Relaxed structures from a DFT study of Sb on Te's site at the perfect screw dislocation in CdTe (F-43m)

They can include metastable forms and reference structures, such as a clean host or a free molecule. Learned potentials proposed many of the starting structures, and made any amorphous part.

The defect in the dipole's cell (Cd288SbTe287, charge -1), relaxed in r2SCAN:
576
Lattice="24.4714 -22.6404 2.3182 23.7863 22.6404 -2.3204 0 0 18.5481" pbc="T T T"
Cd 33.031 11.84 -0.902
Cd 30.347 8.059 -0.788
Cd 16.941 11.742 -0.835
Te 16.939 14.556 -0.781
Te 27.674 7.102 -0.656
Cd 22.295 7.985 -0.652
Te 22.299 10.821 -0.663
Te 30.351 10.898 -0.723
Cd 24.967 11.79 -0.624
Te 24.96 14.625 -0.48
Cd 19.58 15.544 -0.533
Cd 27.626 15.59 -0.524
Te 19.542 18.367 -0.247
Te 27.578 18.421 -0.237
Cd 22.19 19.321 -0.16
Te 2.279 -0.47 0.234
Cd 45.142 0.431 0.343
Cd 4.932 0.509 0.285
Cd 14.46 -3.307 0.484
Te 42.502 -0.549 0.49
Te 10.3 -0.441 0.509
Te 36.028 -4.118 0.555
Te 4.9 3.337 0.55
Cd 7.564 4.295 0.747
Cd 39.753 4.191 0.804
Te 7.569 7.129 0.798
Cd 36.046 -6.94 0.853
Cd 37.088 0.425 0.908
Te 39.732 7.039 0.989
Te 37.07 3.271 1.058
Cd 10.254 8.041 1.068
Cd 12.92 11.853 1.11
Cd 34.377 8.03 1.25
Te 12.945 3.249 1.286
Te 15.605 7.027 1.334
Cd 11.917 -6.967 1.408
Cd 12.922 0.414 1.396
Te 34.368 10.874 1.394
Cd 15.628 4.189 1.527
Te 31.693 7.123 1.518
Cd 18.287 7.955 1.548
Te 18.289 10.785 1.492
Te 9.246 -7.957 1.609
Cd 31.698 4.284 1.57
Cd 28.996 11.825 1.609
Te 11.937 -4.13 1.727
Te 20.991 3.25 1.732
Te 23.651 7.058 1.671
Cd 26.321 8.026 1.664
Te 26.325 10.864 1.687
Cd 20.952 11.757 1.655
Cd 38.709 -3.269 1.753
Te 34.448 -0.421 1.818
Te 29.029 3.333 1.77
Cd 23.659 4.223 1.801
Te 20.946 14.589 1.775
Te 28.991 14.663 1.775
Te 18.356 -0.564 1.855
Cd 23.607 15.555 1.852
Cd 6.452 -3.238 1.978
Cd 21.018 0.419 1.983
Cd 29.071 0.503 2.034
Te 26.408 -0.472 2.087
Te 23.557 18.383 2.139
Cd 26.213 19.357 2.107
Te 23.892 -4.263 2.49
Cd 18.53 -3.348 2.522
Cd 26.557 -3.286 2.521
Te 46.524 -0.505 2.63
Te 6.283 -0.446 2.586
Cd 0.92 0.469 2.576
Te 31.936 -4.185 2.685
Cd 34.594 -3.181 2.75
Cd 24.003 -18.411 2.841
Te 29.335 -7.976 2.849
Cd 23.955 -7.091 2.778
Te 15.876 -4.299 2.809
Cd 41.082 0.359 2.832
Cd 8.928 0.536 2.831
Te 21.339 -19.371 2.914
Te 26.67 -11.774 2.945
Te 21.288 -8.058 2.855
Te 23.998 -15.574 2.968
Cd 26.668 -14.611 2.972
Cd 21.298 -10.893 2.982
Cd 29.344 -10.81 3.021
Cd 32.018 -7.023 2.982
Cd 18.625 -14.677 3.099
Cd 15.922 -7.12 3.109
Te 38.437 -0.654 3.126
Te 41.086 3.217 3.095
Te 8.921 3.36 3.076
Te 18.625 -11.838 3.154
Te 34.718 -11.761 3.233
Te 37.386 -7.954 3.236
Cd 38.394 8.005 3.331
Cd 35.723 4.227 3.404
Te 11.593 7.066 3.413
Cd 13.255 -10.816 3.511
Te 35.715 7.073 3.549
Te 14.254 10.852 3.461
Cd 11.595 4.226 3.569
Cd 14.269 8.015 3.625
Te 13.254 -7.974 3.683
Cd 33.031 11.841 3.735
Cd 40.064 -7.1 3.826
Te 14.311 -0.657 3.845
Cd 30.346 8.06 3.848
Cd 16.939 11.746 3.79
Te 16.933 14.575 3.847
Te 16.959 3.208 3.873
Te 33.045 3.362 3.885
Te 19.631 7.009 3.88
Te 30.351 10.899 3.914
Cd 7.881 -7.03 3.954
Cd 19.631 4.173 4.033
Te 27.673 7.103 3.981
Cd 22.299 7.983 3.985
Te 22.304 10.819 3.974
Cd 24.971 11.788 4.012
Cd 16.956 0.362 4.127
Cd 33.069 0.531 4.123
Te 25.012 3.296 4.13
Cd 27.68 4.266 4.084
Cd 19.597 15.521 4.098
Cd 27.631 15.59 4.113
Te 40.01 -4.287 4.168
Cd 10.464 -3.18 4.176
Te 24.966 14.622 4.158
Te 7.821 -4.189 4.258
Te 22.388 -0.513 4.331
Cd 42.662 -3.364 4.42
Te 30.414 -0.443 4.373
Cd 25.052 0.466 4.383
Te 19.548 18.344 4.417
Te 27.579 18.42 4.399
Cd 22.199 19.319 4.478
Cd 22.541 -3.322 4.79
Te 19.881 -4.299 4.855
Te 27.912 -4.22 4.867
Te 2.28 -0.47 4.874
Cd 4.934 0.509 4.923
Cd 30.579 -3.238 4.965
Cd 45.137 0.415 4.974
Te 25.359 -19.339 5.148
Te 25.306 -8.019 5.107
Cd 27.978 -7.05 5.149
Cd 14.46 -3.306 5.121
Te 42.483 -0.569 5.109
Te 10.3 -0.439 5.145
Cd 28.022 -18.37 5.191
Cd 19.94 -7.124 5.17
Te 36.064 -4.12 5.21
Te 4.901 3.337 5.188
Cd 19.967 -18.463 5.25
Te 28.021 -15.534 5.293
Cd 22.64 -14.66 5.293
Te 22.646 -11.82 5.299
Cd 25.317 -10.855 5.258
Te 33.381 -7.95 5.33
Te 19.97 -15.619 5.404
Cd 30.693 -14.572 5.422
Te 30.7 -11.736 5.353
Te 17.273 -8.065 5.42
Cd 39.752 4.185 5.437
Cd 7.564 4.295 5.384
Te 7.568 7.128 5.435
Cd 17.276 -10.901 5.483
Cd 33.383 -10.789 5.527
Cd 36.061 -6.955 5.517
Cd 37.068 0.404 5.545
Te 39.73 7.031 5.626
Te 37.07 3.249 5.684
Cd 10.253 8.039 5.707
Te 14.594 -11.792 5.803
Cd 12.92 11.834 5.755
Te 12.945 3.251 5.922
Cd 34.374 8.033 5.89
Cd 11.917 -6.966 6.045
Cd 12.922 0.415 6.033
Te 15.604 7.029 5.969
Te 34.366 10.877 6.033
Te 18.285 10.792 6.119
Te 9.247 -7.956 6.246
Cd 15.628 4.191 6.163
Cd 31.691 4.291 6.212
Te 31.69 7.128 6.158
Cd 18.284 7.96 6.181
Cd 28.996 11.825 6.246
Te 23.652 7.057 6.31
Cd 26.321 8.026 6.302
Te 26.325 10.863 6.325
Cd 20.954 11.75 6.291
Te 11.938 -4.13 6.363
Te 34.435 -0.435 6.45
Te 20.991 3.249 6.371
Te 29.023 3.337 6.409
Cd 23.658 4.222 6.438
Te 20.948 14.581 6.414
Te 28.992 14.662 6.413
Cd 38.598 -3.306 6.465
Te 18.355 -0.564 6.492
Cd 23.609 15.55 6.489
Cd 6.453 -3.238 6.615
Cd 21.018 0.417 6.621
Te 26.405 -0.472 6.723
Cd 29.065 0.507 6.672
Cd 26.213 19.355 6.743
Te 23.556 18.378 6.777
Te 23.89 -4.264 7.127
Cd 18.53 -3.349 7.159
Cd 26.553 -3.286 7.16
Te 6.283 -0.448 7.225
Cd 0.914 0.464 7.213
Te 31.946 -4.187 7.319
Te 46.515 -0.511 7.267
Cd 23.954 -7.092 7.414
Te 15.875 -4.299 7.447
Cd 34.599 -3.184 7.402
Te 21.331 -19.387 7.55
Cd 23.996 -18.42 7.477
Te 21.287 -8.059 7.492
Te 29.338 -7.976 7.486
Cd 41.083 0.35 7.472
Cd 8.927 0.535 7.469
Te 23.996 -15.581 7.605
Cd 26.665 -14.614 7.609
Te 26.671 -11.777 7.581
Cd 21.296 -10.895 7.62
Cd 32.02 -7.026 7.624
Cd 18.622 -14.682 7.735
Cd 29.345 -10.812 7.658
Cd 15.922 -7.12 7.747
Te 41.083 3.206 7.728
Te 8.92 3.358 7.714
Te 18.623 -11.841 7.791
Te 38.434 -0.656 7.759
Te 34.715 -11.763 7.872
Te 37.385 -7.969 7.89
Cd 35.722 4.214 8.032
Cd 38.391 7.999 7.967
Cd 13.254 -10.816 8.15
Te 11.59 7.062 8.051
Te 14.253 10.843 8.104
Cd 11.594 4.222 8.206
Te 35.714 7.061 8.182
Te 13.253 -7.973 8.322
Cd 14.268 8.006 8.264
Cd 16.938 11.736 8.427
Cd 33.029 11.843 8.375
Cd 40.058 -7.118 8.475
Te 14.31 -0.658 8.481
Te 16.958 3.208 8.509
Te 33.044 3.355 8.519
Te 19.627 7.012 8.514
Cd 30.343 8.063 8.489
Te 16.936 14.563 8.481
Cd 7.882 -7.03 8.591
Te 27.671 7.104 8.62
Cd 22.297 7.98 8.622
Te 22.302 10.815 8.613
Te 30.349 10.901 8.553
Cd 24.969 11.784 8.65
Cd 19.629 4.175 8.669
Cd 27.676 4.268 8.724
Cd 19.597 15.519 8.738
Te 40.007 -4.3 8.774
Cd 10.466 -3.181 8.812
Cd 16.956 0.361 8.763
Cd 33.063 0.526 8.763
Te 25.009 3.296 8.769
Te 24.964 14.619 8.797
Cd 27.63 15.587 8.75
Te 7.823 -4.19 8.894
Te 22.387 -0.514 8.97
Te 30.41 -0.447 9.007
Cd 25.049 0.466 9.021
Te 27.584 18.418 9.032
Cd 42.659 -3.352 9.068
Te 19.54 18.341 9.053
Cd 22.193 19.314 9.115
Cd 22.538 -3.324 9.427
Te 19.879 -4.301 9.492
Te 27.915 -4.222 9.501
Te 2.273 -0.473 9.511
Cd 30.583 -3.241 9.602
Cd 45.135 0.411 9.617
Cd 4.928 0.505 9.56
Te 25.305 -8.022 9.743
Te 25.353 -19.344 9.785
Cd 28.018 -18.374 9.828
Cd 19.939 -7.126 9.807
Cd 27.976 -7.052 9.785
Cd 14.459 -3.307 9.758
Te 42.476 -0.566 9.753
Te 10.3 -0.441 9.782
Te 4.896 3.333 9.825
Cd 19.965 -18.471 9.887
Te 28.018 -15.538 9.93
Cd 22.637 -14.665 9.929
Te 22.645 -11.825 9.935
Cd 25.315 -10.857 9.893
Te 36.059 -4.13 9.851
Te 19.967 -15.626 10.039
Te 30.697 -11.74 9.991
Te 33.379 -7.955 9.97
Cd 7.56 4.29 10.021
Cd 30.69 -14.577 10.06
Cd 17.274 -10.904 10.12
Te 17.272 -8.068 10.057
Cd 39.752 4.177 10.076
Te 7.564 7.124 10.073
Cd 33.38 -10.795 10.169
Cd 36.059 -6.966 10.175
Cd 37.055 0.404 10.208
Te 37.067 3.247 10.318
Te 39.729 7.024 10.261
Cd 10.25 8.032 10.345
Te 14.592 -11.797 10.44
Cd 12.917 11.831 10.398
Cd 34.374 8.029 10.523
Te 12.944 3.247 10.559
Te 15.604 7.023 10.607
Cd 11.916 -6.966 10.683
Cd 12.922 0.413 10.67
Te 34.365 10.873 10.669
Cd 15.628 4.186 10.8
Cd 31.691 4.286 10.848
Te 31.69 7.124 10.794
Cd 18.282 7.96 10.818
Te 18.28 10.791 10.759
Te 9.245 -7.955 10.885
Te 23.649 7.057 10.949
Cd 26.319 8.026 10.941
Cd 20.949 11.749 10.928
Cd 28.993 11.825 10.886
Te 11.937 -4.13 11.002
Te 20.989 3.25 11.007
Te 29.023 3.334 11.044
Te 26.322 10.863 10.965
Cd 38.59 -3.313 11.094
Te 18.354 -0.565 11.129
Te 34.425 -0.451 11.084
Cd 23.657 4.222 11.077
Te 20.942 14.578 11.054
Te 28.989 14.662 11.053
Cd 23.603 15.549 11.126
Cd 6.456 -3.24 11.25
Cd 21.017 0.418 11.259
Cd 29.063 0.505 11.308
Te 26.402 -0.475 11.359
Te 23.567 18.376 11.404
Cd 26.22 19.354 11.376
Te 23.888 -4.267 11.763
Cd 18.529 -3.349 11.796
Cd 26.552 -3.288 11.793
Te 46.506 -0.516 11.91
Te 6.282 -0.45 11.86
Cd 0.907 0.459 11.853
Te 31.944 -4.192 11.953
Cd 23.992 -18.424 12.115
Te 21.285 -8.062 12.128
Te 29.331 -7.98 12.122
Cd 23.952 -7.094 12.051
Te 15.874 -4.3 12.084
Cd 34.603 -3.197 12.061
Cd 41.074 0.345 12.13
Cd 8.926 0.532 12.105
Te 21.326 -19.391 12.188
Te 23.991 -15.586 12.242
Cd 26.661 -14.619 12.246
Te 26.667 -11.781 12.218
Cd 43.748 4.167 12.208
Cd 21.294 -10.898 12.255
Cd 29.34 -10.815 12.295
Cd 32.014 -7.03 12.263
Cd 18.621 -14.686 12.372
Te 18.621 -11.845 12.427
Cd 15.921 -7.122 12.383
Te 38.427 -0.663 12.403
Te 41.08 3.203 12.369
Te 8.918 3.354 12.35
Te 34.713 -11.77 12.51
Te 37.391 -7.977 12.534
Cd 38.392 7.998 12.603
Cd 35.718 4.217 12.668
Te 11.589 7.056 12.688
Te 14.252 10.834 12.741
Cd 13.253 -10.818 12.786
Cd 11.593 4.217 12.843
Te 35.714 7.064 12.816
Cd 14.267 8.002 12.902
Te 13.252 -7.975 12.958
Cd 33.029 11.84 13.011
Cd 40.073 -7.123 13.121
Te 14.31 -0.659 13.118
Te 16.958 3.207 13.148
Cd 30.344 8.059 13.125
Cd 16.932 11.75 13.066
Te 16.91 14.567 13.149
Cd 7.879 -7.03 13.23
Te 33.043 3.349 13.153
Te 19.626 7.013 13.151
Te 30.349 10.898 13.19
Cd 19.629 4.176 13.307
Te 27.671 7.101 13.257
Cd 22.295 7.984 13.261
Te 22.297 10.82 13.253
Cd 24.965 11.788 13.289
Te 39.998 -4.313 13.373
Cd 16.956 0.361 13.401
Cd 33.063 0.52 13.403
Te 25.011 3.294 13.406
Cd 27.679 4.265 13.362
Te 24.959 14.622 13.436
Cd 19.569 15.527 13.367
Cd 27.625 15.589 13.389
Te 7.82 -4.19 13.533
Cd 10.464 -3.181 13.451
Te 22.388 -0.515 13.606
Te 30.406 -0.451 13.641
Cd 42.643 -3.364 13.719
Cd 25.052 0.464 13.659
Te 19.563 18.341 13.679
Te 27.579 18.42 13.674
Cd 22.2 19.314 13.739
Te 19.88 -4.301 14.129
Te 27.906 -4.226 14.134
Cd 22.539 -3.324 14.064
Te 2.276 -0.475 14.146
Cd 30.574 -3.247 14.232
Cd 4.93 0.505 14.196
Cd 45.117 0.404 14.263
Te 25.349 -19.348 14.423
Te 25.302 -8.025 14.38
Cd 19.939 -7.126 14.443
Cd 27.973 -7.055 14.422
Cd 14.459 -3.308 14.396
Te 42.461 -0.572 14.408
Te 10.299 -0.442 14.42
Cd 28.013 -18.378 14.465
Cd 25.312 -10.86 14.53
Te 36.059 -4.133 14.482
Te 4.895 3.332 14.461
Te 28.013 -15.542 14.566
Cd 22.634 -14.667 14.566
Te 22.642 -11.827 14.572
Te 30.692 -11.745 14.627
Te 33.373 -7.962 14.604
Te 19.964 -15.628 14.677
Cd 30.685 -14.581 14.697
Te 17.271 -8.068 14.693
Cd 39.748 4.179 14.717
Cd 7.559 4.286 14.658
Te 7.56 7.118 14.709
Cd 17.274 -10.904 14.756
Cd 33.376 -10.799 14.805
Cd 36.052 -6.966 14.815
Cd 37.05 0.411 14.866
Te 39.729 7.028 14.898
Te 37.062 3.257 14.952
Cd 10.245 8.025 14.981
Cd 12.905 11.824 15.028
Te 14.593 -11.798 15.076
Te 12.944 3.247 15.197
Te 15.604 7.025 15.247
Cd 34.376 8.028 15.161
Cd 11.916 -6.968 15.32
Cd 12.922 0.413 15.307
Te 34.367 10.872 15.305
Cd 15.627 4.188 15.439
Te 31.692 7.121 15.43
Te 18.279 10.793 15.397
Te 9.245 -7.957 15.521
Cd 31.697 4.283 15.485
Cd 18.283 7.964 15.456
Cd 28.993 11.825 15.522
Te 11.937 -4.131 15.639
Te 20.99 3.25 15.643
Te 23.65 7.058 15.584
Cd 26.319 8.027 15.577
Te 26.322 10.864 15.6
Cd 20.944 11.762 15.568
Te 34.417 -0.468 15.717
Te 29.027 3.331 15.682
Cd 23.658 4.223 15.713
Te 20.933 14.591 15.689
Te 28.99 14.663 15.688
Cd 38.601 -3.445 15.803
Te 18.356 -0.565 15.767
Cd 23.593 15.554 15.763
Cd 6.452 -3.24 15.89
Cd 21.018 0.418 15.895
Cd 29.07 0.501 15.949
Te 26.407 -0.474 15.998
Te 23.555 18.382 16.049
Cd 26.21 19.356 16.018
Te 23.89 -4.266 16.4
Cd 18.53 -3.349 16.433
Cd 26.555 -3.289 16.432
Te 46.516 -0.513 16.542
Te 6.282 -0.448 16.497
Cd 0.911 0.464 16.486
Te 31.929 -4.198 16.581
Cd 23.953 -7.093 16.688
Te 15.876 -4.3 16.721
Cd 34.599 -3.223 16.703
Cd 8.927 0.533 16.743
Te 21.324 -19.395 16.827
Cd 23.989 -18.426 16.753
Te 21.285 -8.06 16.765
Te 29.327 -7.984 16.758
Cd 41.053 0.354 16.796
Te 23.99 -15.587 16.878
Cd 26.66 -14.62 16.883
Te 26.664 -11.783 16.855
Cd 21.295 -10.896 16.892
Cd 29.338 -10.819 16.931
Cd 32.01 -7.032 16.896
Cd 18.621 -14.683 17.01
Cd 15.922 -7.121 17.02
Te 41.084 3.219 17.008
Te 8.92 3.356 16.988
Te 18.622 -11.843 17.063
Te 34.703 -11.781 17.146
Te 38.41 -0.627 17.064
Te 37.384 -7.997 17.155
Cd 38.393 8.001 17.24
Cd 35.727 4.217 17.313
Te 11.591 7.06 17.325
Cd 13.254 -10.818 17.422
Te 14.255 10.843 17.377
Cd 11.594 4.221 17.481
Te 35.715 7.065 17.455
Cd 14.267 8.01 17.54
Te 13.253 -7.975 17.595
Cd 40.042 -7.009 17.779
Te 14.311 -0.658 17.756
Te 16.959 3.208 17.785
Te 33.05 3.348 17.791
Te 19.628 7.012 17.788
Cd 7.879 -7.03 17.866
Cd 19.63 4.176 17.943
Cd 16.956 0.362 18.038
Cd 33.078 0.515 18.037
Te 25.012 3.295 18.042
Cd 27.68 4.265 17.996
Sb 39.979 -4.276 18.051
Cd 10.464 -3.181 18.087
Te 7.821 -4.19 18.171
Te 22.389 -0.514 18.243
Cd 42.556 -3.373 18.315
Te 30.417 -0.45 18.283
Cd 25.053 0.465 18.296
Cd 22.541 -3.323 18.701
Te 19.882 -4.3 18.766
Te 27.913 -4.223 18.775
Cd 30.584 -3.247 18.869
Te 25.304 -8.021 19.017
Te 25.354 -19.343 19.058
Cd 28.017 -18.374 19.101
Cd 19.94 -7.124 19.081
Cd 27.976 -7.053 19.06
Cd 19.964 -18.464 19.164
Te 28.016 -15.539 19.203
Cd 22.639 -14.661 19.203
Te 22.645 -11.821 19.209
Cd 25.316 -10.856 19.168
Te 33.369 -7.96 19.24
Te 19.969 -15.619 19.314
Cd 30.688 -14.578 19.334
Te 30.692 -11.744 19.265
Te 17.273 -8.066 19.33
Cd 17.276 -10.902 19.393
Cd 33.375 -10.795 19.439
Te 14.594 -11.795 19.713
